Relaxed structures: R-3m Bi2GeTe4(0001) on P42/n Ag4SiO4(101)

4 cells of Bi2GeTe4(0001) on 1 of Ag4SiO4(101), with [10-10] along [010]; the film is strained by +1.0% and −1.4% in the plane and +0.8% along its normal. The learned potential PET-MAD placed the film on the substrate, for up to three pairs of terminations. DFT then relaxed up to 6 Å on each side of the interface, with the rest of the substrate held and the rest of the film rigid, and the same atoms of each slab alone.

The interface (48 Ag, 16 Bi, 8 Ge, 48 O, 12 Si and 32 Te atoms), relaxed in r2SCAN+rVV10:
164
Lattice="7.3961 0 0 0 8.7504 0 0 0 64" pbc="T T F"
O 0.759 3.264 7.069
Ag 1.616 1.443 7.253
Ag 5.052 5.008 7.303
O 2.464 8.317 7.424
O 4.976 0.315 7.924
Ag 4.138 2.467 8.016
Ag 0.98 6.978 8.004
O 7.091 5.389 8.33
Si 0.152 3.791 8.455
Si 3.741 8.165 8.457
O 4.182 6.602 8.592
O 6.176 2.993 8.889
Ag 2.92 4.978 9.158
Ag 6.529 0.443 9.336
O 1.25 3.72 9.683
O 3.211 8.69 9.942
Ag 2.342 1.916 10.052
Ag 6.147 6.161 10.157
Ag 5.088 3.384 10.699
O 0.452 0.692 10.986
Ag 1.316 7.492 11.097
O 2.425 5.73 11.444
Ag 4.534 0.236 11.561
O 4.966 6.502 11.919
Ag 0.804 4.439 11.985
O 6.903 2.802 12.345
Si 0 1.245 12.457
Si 3.698 5.62 12.457
O 4.191 4.064 12.569
O 6.14 0.334 12.977
Ag 2.895 2.44 12.981
Ag 6.593 6.607 13.312
O 1.256 1.167 13.503
Ag 2.408 8.172 13.839
O 3.205 6.187 13.911
Ag 6.106 3.588 14.169
Ag 4.989 0.779 14.697
Ag 1.29 4.945 15.027
O 0.493 6.93 14.955
O 2.442 3.2 15.363
Ag 4.501 6.51 15.555
Ag 0.803 1.926 15.885
O 4.954 4.033 15.889
O 6.903 0.303 16.297
Si 3.698 3.121 16.409
Si 0 7.497 16.409
O 4.191 1.565 16.521
O 6.14 6.585 16.929
Ag 2.895 8.692 16.934
Ag 6.593 4.108 17.264
O 1.256 7.418 17.456
Ag 2.408 5.673 17.791
O 3.205 3.688 17.864
Ag 6.106 1.089 18.122
Ag 4.989 7.03 18.649
O 0.493 4.431 18.907
Ag 1.29 2.446 18.98
O 2.442 0.701 19.315
Ag 4.501 4.011 19.507
O 4.954 1.534 19.842
Ag 0.803 8.178 19.837
O 6.903 6.555 20.25
Si 3.698 0.623 20.362
Si 0 4.998 20.362
O 4.191 7.816 20.474
O 6.14 4.086 20.882
Ag 2.895 6.193 20.886
Ag 6.593 1.609 21.216
O 1.256 4.919 21.408
Ag 2.408 3.174 21.744
O 3.205 1.189 21.816
Ag 6.106 7.341 22.074
Ag 4.989 4.531 22.602
O 0.493 1.933 22.86
Ag 1.29 8.698 22.932
O 2.442 6.953 23.268
Ag 4.501 1.512 23.459
Ag 0.803 5.679 23.79
O 4.954 7.786 23.794
O 6.903 4.056 24.202
Si 0 2.499 24.314
Si 3.698 6.874 24.314
O 4.191 5.317 24.426
O 6.136 1.598 24.836
Ag 2.903 3.677 24.816
Ag 6.575 7.859 25.17
O 1.262 2.401 25.35
Ag 2.393 0.641 25.681
O 3.236 7.43 25.787
Ag 6.067 4.798 26.033
Ag 4.961 1.988 26.572
Ag 1.274 6.179 26.826
O 0.462 8.164 26.807
O 2.455 4.441 27.169
Ag 4.553 7.734 27.449
Ag 0.754 3.207 27.657
O 4.981 5.23 27.79
O 6.891 1.554 28.123
Si 3.664 4.388 28.279
Si 7.352 8.742 28.265
O 4.137 2.804 28.412
Ag 2.783 1.251 28.732
O 6.136 7.858 28.878
Ag 6.711 5.596 29.154
O 1.278 8.653 29.253
Ag 2.269 6.808 29.488
O 3.171 4.945 29.715
Ag 6.069 2.75 29.828
Te 0.388 1.357 31.722
Te 4.146 3.461 31.744
Te 0.374 5.617 31.674
Te 4.139 7.915 31.674
Bi 1.681 7.877 33.444
Bi 5.327 1.341 33.496
Bi 1.57 3.446 33.503
Bi 5.313 5.715 33.454
Te 2.8 1.27 35.536
Te 6.537 3.498 35.571
Te 2.823 5.701 35.563
Te 6.554 7.812 35.614
Ge 0.336 1.294 37.231
Ge 4.034 3.482 37.231
Ge 0.336 5.669 37.231
Ge 4.034 7.857 37.231
Te 5.262 1.294 38.885
Te 1.564 3.481 38.885
Te 5.262 5.669 38.885
Te 1.564 7.856 38.885
Bi 2.787 1.297 40.986
Bi 6.485 3.484 40.986
Bi 2.787 5.672 40.986
Bi 6.485 7.86 40.986
Te 0.309 1.294 42.736
Te 4.007 3.481 42.736
Te 0.309 5.669 42.736
Te 4.007 7.857 42.736
Te 5.303 1.291 45.935
Te 1.605 3.479 45.935
Te 5.303 5.666 45.935
Te 1.605 7.854 45.935
Bi 2.82 1.296 47.687
Bi 6.518 3.483 47.687
Bi 2.82 5.671 47.687
Bi 6.518 7.858 47.687
Te 0.351 1.291 49.789
Te 4.049 3.479 49.789
Te 0.351 5.667 49.789
Te 4.049 7.854 49.789
Ge 5.266 1.294 51.441
Ge 1.568 3.482 51.441
Ge 5.266 5.669 51.441
Ge 1.568 7.857 51.441
Te 2.782 1.294 53.079
Te 6.48 3.481 53.079
Te 2.782 5.669 53.079
Te 6.48 7.856 53.079
Bi 0.292 1.297 55.192
Bi 3.99 3.485 55.192
Bi 0.292 5.672 55.192
Bi 3.99 7.86 55.192
Te 5.202 1.294 56.937
Te 1.504 3.481 56.937
Te 5.202 5.669 56.937
Te 1.504 7.856 56.937

The strained slab of R-3m Bi2GeTe4(0001) alone (16 Bi, 8 Ge and 32 Te atoms), relaxed in r2SCAN+rVV10:
56
Lattice="7.3961 0 0 0 8.7504 0 0 0 38.4" pbc="T T F"
Te 0.413 1.29 6.598
Te 4.111 3.478 6.599
Te 0.413 5.666 6.598
Te 4.111 7.853 6.599
Bi 5.326 1.291 8.341
Bi 1.627 3.478 8.341
Bi 5.327 5.666 8.341
Bi 1.627 7.854 8.341
Te 2.827 1.29 10.435
Te 6.525 3.478 10.435
Te 2.827 5.666 10.435
Te 6.525 7.853 10.435
Ge 0.332 1.291 12.095
Ge 4.03 3.478 12.095
Ge 0.332 5.666 12.095
Ge 4.03 7.853 12.095
Te 5.258 1.29 13.748
Te 1.56 3.478 13.748
Te 5.258 5.666 13.748
Te 1.56 7.853 13.748
Bi 2.783 1.294 15.849
Bi 6.481 3.481 15.849
Bi 2.783 5.669 15.849
Bi 6.481 7.856 15.849
Te 0.305 1.291 17.599
Te 4.003 3.478 17.599
Te 0.305 5.666 17.599
Te 4.003 7.853 17.599
Te 5.299 1.288 20.799
Te 1.601 3.475 20.799
Te 5.299 5.663 20.799
Te 1.601 7.85 20.799
Bi 2.816 1.292 22.551
Bi 6.514 3.48 22.551
Bi 2.816 5.667 22.551
Bi 6.514 7.855 22.551
Te 0.347 1.288 24.652
Te 4.045 3.476 24.652
Te 0.347 5.663 24.652
Te 4.045 7.851 24.652
Ge 5.262 1.291 26.305
Ge 1.564 3.478 26.305
Ge 5.262 5.666 26.305
Ge 1.564 7.853 26.305
Te 2.778 1.29 27.943
Te 6.476 3.478 27.943
Te 2.778 5.665 27.943
Te 6.476 7.853 27.943
Bi 0.288 1.294 30.056
Bi 3.987 3.481 30.056
Bi 0.288 5.669 30.056
Bi 3.987 7.857 30.056
Te 5.198 1.29 31.8
Te 1.5 3.478 31.8
Te 5.198 5.665 31.8
Te 1.5 7.853 31.8

The interface (48 Ag, 16 Bi, 8 Ge, 48 O, 12 Si and 32 Te atoms), relaxed in r2SCAN+rVV10:
164
Lattice="7.3961 0 0 0 8.7504 0 0 0 64" pbc="T T F"
Ag 6.712 8.604 6.973
O 0.667 3.166 7.124
Ag 1.577 1.387 7.308
O 2.452 8.267 7.468
O 4.871 0.406 7.984
Ag 1.083 6.804 7.957
Ag 4.123 2.648 8.139
O 7.098 5.382 8.38
Si 0.122 3.794 8.506
Si 3.706 8.124 8.543
O 4.222 6.611 8.629
O 6.191 2.985 9.035
Ag 2.97 5.006 9.183
Ag 6.347 0.577 9.601
O 1.305 3.734 9.68
O 3.192 8.706 10.004
Ag 2.32 1.918 10.089
Ag 6.059 6.109 10.15
Ag 5.09 3.403 10.811
O 0.46 0.684 11.09
Ag 1.295 7.472 11.201
O 2.426 5.729 11.539
Ag 4.45 0.204 11.72
Ag 0.807 4.42 12.014
O 4.973 6.487 11.995
O 6.903 2.802 12.441
Si 0 1.245 12.553
Si 3.698 5.62 12.553
O 4.191 4.064 12.665
O 6.14 0.334 13.073
Ag 2.895 2.44 13.078
Ag 6.593 6.607 13.408
O 1.256 1.167 13.6
Ag 2.408 8.172 13.935
O 3.205 6.187 14.007
Ag 6.106 3.588 14.265
Ag 4.989 0.779 14.793
Ag 1.29 4.945 15.123
O 0.493 6.93 15.051
O 2.442 3.2 15.459
Ag 4.501 6.51 15.651
Ag 0.803 1.926 15.981
O 4.954 4.033 15.986
O 6.903 0.303 16.393
Si 3.698 3.121 16.506
Si 0 7.497 16.506
O 4.191 1.565 16.617
O 6.14 6.585 17.025
Ag 2.895 8.692 17.03
Ag 6.593 4.108 17.36
O 1.256 7.418 17.552
Ag 2.408 5.673 17.888
O 3.205 3.688 17.96
Ag 6.106 1.089 18.218
Ag 4.989 7.03 18.746
O 0.493 4.431 19.004
Ag 1.29 2.446 19.076
O 2.442 0.701 19.411
Ag 4.501 4.011 19.603
O 4.954 1.534 19.938
Ag 0.803 8.178 19.933
O 6.903 6.555 20.346
Si 3.698 0.623 20.458
Si 0 4.998 20.458
O 4.191 7.816 20.57
O 6.14 4.086 20.978
Ag 2.895 6.193 20.983
Ag 6.593 1.609 21.313
O 1.256 4.919 21.504
Ag 2.408 3.174 21.84
O 3.205 1.189 21.912
Ag 6.106 7.341 22.17
Ag 4.989 4.531 22.698
O 0.493 1.933 22.956
Ag 1.29 8.698 23.028
O 2.442 6.953 23.364
Ag 4.501 1.512 23.556
Ag 0.803 5.679 23.886
O 4.954 7.786 23.89
O 6.903 4.056 24.298
Si 0 2.499 24.41
Si 3.698 6.874 24.41
O 4.191 5.317 24.522
O 6.139 1.592 24.929
Ag 2.898 3.681 24.924
Ag 6.571 7.857 25.265
O 1.258 2.402 25.45
Ag 2.403 0.652 25.761
O 3.233 7.434 25.88
Ag 6.079 4.817 26.133
Ag 5.03 2.038 26.672
Ag 1.298 6.188 26.912
O 0.452 8.168 26.903
O 2.473 4.448 27.27
Ag 4.547 7.733 27.543
Ag 0.748 3.249 27.798
O 4.993 5.238 27.898
O 6.93 1.589 28.302
Si 7.375 0.023 28.355
Si 3.689 4.375 28.379
O 4.134 2.78 28.472
Ag 2.746 1.256 28.788
O 6.111 7.952 28.993
Ag 6.808 5.649 29.162
O 1.296 8.613 29.345
Ag 2.233 6.746 29.595
O 3.184 4.904 29.821
Ag 5.369 1.412 30.087
Te 0.359 1.272 31.843
Te 4.083 3.346 31.845
Te 0.299 5.53 31.787
Te 4.08 7.868 31.776
Bi 6.554 7.78 33.526
Bi 2.902 1.228 33.616
Bi 6.512 3.334 33.619
Bi 2.864 5.618 33.574
Te 5.348 1.187 35.69
Te 1.668 3.435 35.675
Te 5.291 5.63 35.656
Te 1.629 7.733 35.672
Ge 0.434 1.214 37.334
Ge 4.132 3.402 37.334
Ge 0.434 5.589 37.334
Ge 4.132 7.777 37.334
Te 2.903 1.214 38.988
Te 6.601 3.402 38.988
Te 2.903 5.589 38.988
Te 6.601 7.777 38.988
Bi 5.379 1.217 41.089
Bi 1.681 3.405 41.089
Bi 5.379 5.592 41.089
Bi 1.681 7.78 41.089
Te 0.461 1.214 42.839
Te 4.159 3.402 42.839
Te 0.461 5.589 42.839
Te 4.159 7.777 42.839
Te 2.862 1.211 46.039
Te 6.56 3.399 46.039
Te 2.862 5.587 46.039
Te 6.56 7.774 46.039
Bi 5.346 1.216 47.791
Bi 1.648 3.404 47.791
Bi 5.346 5.591 47.791
Bi 1.648 7.779 47.791
Te 0.418 1.212 49.892
Te 4.117 3.399 49.892
Te 0.418 5.587 49.892
Te 4.117 7.775 49.892
Ge 2.899 1.214 51.545
Ge 6.597 3.402 51.545
Ge 2.899 5.589 51.545
Ge 6.597 7.777 51.545
Te 5.384 1.214 53.183
Te 1.686 3.401 53.183
Te 5.384 5.589 53.183
Te 1.686 7.777 53.183
Bi 0.477 1.218 55.295
Bi 4.175 3.405 55.295
Bi 0.477 5.593 55.295
Bi 4.175 7.78 55.295
Te 2.963 1.214 57.04
Te 6.662 3.401 57.04
Te 2.963 5.589 57.04
Te 6.662 7.777 57.04
